Relaxed point defects in AgSiCuBeTe4 (I-4)

Each is one defect in a periodic cell, named by the atoms that it adds and removes. Nearby atoms may have rearranged, and its site needn't be the most stable one. Unless it was free, the lattice is the bulk crystal's, which may come from another functional.

One interstitial H atom (Ag6Be6Cu6HSi6Te24, charge +1), loosely relaxed in r2SCAN+rVV10:
49
Lattice="3.0188 -9.0565 -5.7374 3.0188 9.0565 -5.7374 9.0565 -3.0188 5.7374" pbc="T T T"
H 4.931 3.514 -8.991
Cu 6.039 -3.062 -8.605
Be 9.066 -0.079 -8.648
Cu 6.327 2.74 -8.354
Te 4.583 -4.717 -7.296
Te 7.521 -1.426 -7.3
Te 4.547 1.318 -7.25
Si 6.071 -6.069 -5.754
Ag 3.13 -3.014 -5.766
Si 12.001 -0.114 -5.828
Ag 9.051 2.972 -5.779
Si 6.018 6.001 -5.75
Ag 9.062 -3.062 -5.733
Si 6.088 -0.038 -5.74
Te 4.697 -7.616 -4.27
Te 7.419 -4.599 -4.182
Te 13.466 -4.612 -4.192
Te 4.687 -1.466 -4.18
Te 10.694 -1.504 -4.174
Te 7.434 1.458 -4.196
Te 4.661 4.534 -4.194
Cu 9.064 -6.06 -2.877
Be 12.09 -3.077 -2.9
Be 6.073 -3.022 -2.897
Cu 3.026 0.002 -2.885
Cu 9.057 -0.01 -2.878
Be 6.047 2.994 -2.88
Cu 9.037 6.018 -2.886
Be 11.961 3.085 -2.817
Te 10.537 -10.481 -1.58
Te 7.571 -7.724 -1.599
Te 4.52 -4.377 -1.565
Te 1.566 -1.673 -1.592
Te 7.613 -1.663 -1.563
Te 4.511 1.614 -1.561
Te 7.592 4.369 -1.556
Te 10.542 -4.434 -1.548
Te 10.516 1.616 -1.54
Si 9.07 -3.039 -0.016
Ag 6.06 -0.028 -0.017
Ag 12.069 -0.014 0.008
Si 9.047 2.994 -0.001
Ag 12.053 5.96 -0.043
Te 10.234 -7.399 1.347
Te 7.634 -4.489 1.503
Te 4.407 -1.586 1.505
Te 10.432 -1.571 1.543
Te 7.675 1.522 1.543
Be 9.054 -0.023 2.844

One interstitial H atom (Ag6Be6Cu6HSi6Te24, charge -1), loosely relaxed in r2SCAN+rVV10:
49
Lattice="3.0188 -9.0565 -5.7374 3.0188 9.0565 -5.7374 9.0565 -3.0188 5.7374" pbc="T T T"
Cu 6.04 -2.933 -8.564
Te 4.562 -4.667 -7.313
Te 4.614 1.379 -7.323
Te 7.594 -1.385 -7.238
Ag 9.213 -3.151 -5.858
Si 6.046 -6.012 -5.755
Ag 3.066 -2.964 -5.796
Si 6.086 0.021 -5.772
Ag 3.085 3.039 -5.819
Te 10.689 -1.463 -4.253
Te 4.691 -7.49 -4.193
Te 7.405 -4.491 -4.233
Te 4.659 -1.406 -4.221
Te 7.379 1.541 -4.212
Te 4.644 4.613 -4.19
Te 13.483 -4.454 -4.133
Cu 9.031 0.023 -2.994
Be 6.059 -9.063 -2.88
Cu 3.033 -6.003 -2.906
Cu 8.995 -5.948 -2.855
Be 6.021 -2.969 -2.899
Be 12.06 -2.954 -2.893
Cu 3.001 0.084 -2.917
Be 6.079 3.132 -2.824
Cu 8.975 5.958 -2.821
Te 10.621 1.59 -1.752
Te 7.589 -7.668 -1.552
Te 4.498 -4.365 -1.565
Te 10.526 -4.338 -1.568
Te 1.575 -1.62 -1.596
Te 7.59 -1.59 -1.591
Te 4.499 1.685 -1.569
Te 10.506 -10.496 -1.543
Te 7.754 4.185 -1.467
Si 9.077 -9.058 -0.032
Ag 6.058 -6.003 -0.001
Si 3.014 -3 -0.01
Si 9.057 -2.962 -0.027
Ag 0.054 0 -0.004
Ag 6.028 0.018 -0.012
Si 9.536 2.594 0.35
H 10.484 1.736 1.158
Te 10.484 -7.558 1.466
Te 7.699 -4.435 1.526
Te 4.414 -1.554 1.543
Te 10.415 -1.456 1.503
Te 7.588 1.566 1.616
Be 9.1 -6.02 2.776
Be 8.951 0.002 2.88

One interstitial H atom (Ag6Be6Cu6HSi6Te24, atomic moments summing to 0.6 μB), relaxed in r2SCAN+rVV10:
49
Lattice="3.0188 -9.0565 -5.7374 3.0188 9.0565 -5.7374 9.0565 -3.0188 5.7374" pbc="T T T"
H 4.861 3.336 -9.025
Cu 6.042 -3.047 -8.603
Be 9.047 -0.066 -8.646
Cu 6.249 2.805 -8.443
Te 4.591 -4.723 -7.306
Te 7.525 -1.423 -7.287
Te 4.612 1.31 -7.28
Si 6.067 -6.075 -5.75
Ag 3.194 -2.97 -5.8
Ag 3.062 2.976 -5.768
Si 6.021 5.997 -5.758
Ag 9.082 -3.053 -5.735
Si 6.032 -0.093 -5.704
Ag 9.071 2.939 -5.743
Te 4.688 -7.59 -4.249
Te 7.421 -4.593 -4.194
Te 13.455 -4.602 -4.19
Te 10.71 -1.478 -4.183
Te 7.419 1.424 -4.197
Te 4.664 4.536 -4.193
Te 4.693 -1.529 -4.087
Cu 9.068 -6.047 -2.88
Be 12.089 -3.027 -2.899
Cu 3.015 -0.02 -2.861
Cu 9.056 -0.02 -2.865
Be 6.054 2.98 -2.89
Be 11.969 3.072 -2.856
Cu 9.03 6.048 -2.882
Be 6.062 -3.08 -2.833
Te 10.524 -10.452 -1.571
Te 7.553 -7.717 -1.626
Te 10.562 -4.413 -1.563
Te 1.532 -1.673 -1.567
Te 7.613 -1.682 -1.55
Te 4.516 1.608 -1.554
Te 7.6 4.363 -1.564
Te 4.514 -4.43 -1.525
Te 10.537 1.606 -1.543
Si 9.006 -9.072 -0.068
Si 9.078 -3.053 -0.007
Ag 6.065 -0.035 -0.008
Si 9.063 2.986 -0.01
Ag 12.041 5.998 -0.025
Te 10.205 -7.265 1.246
Te 7.622 -4.464 1.527
Te 4.388 -1.578 1.511
Te 10.458 -1.573 1.528
Te 7.687 1.524 1.547
Be 9.063 -0.043 2.841
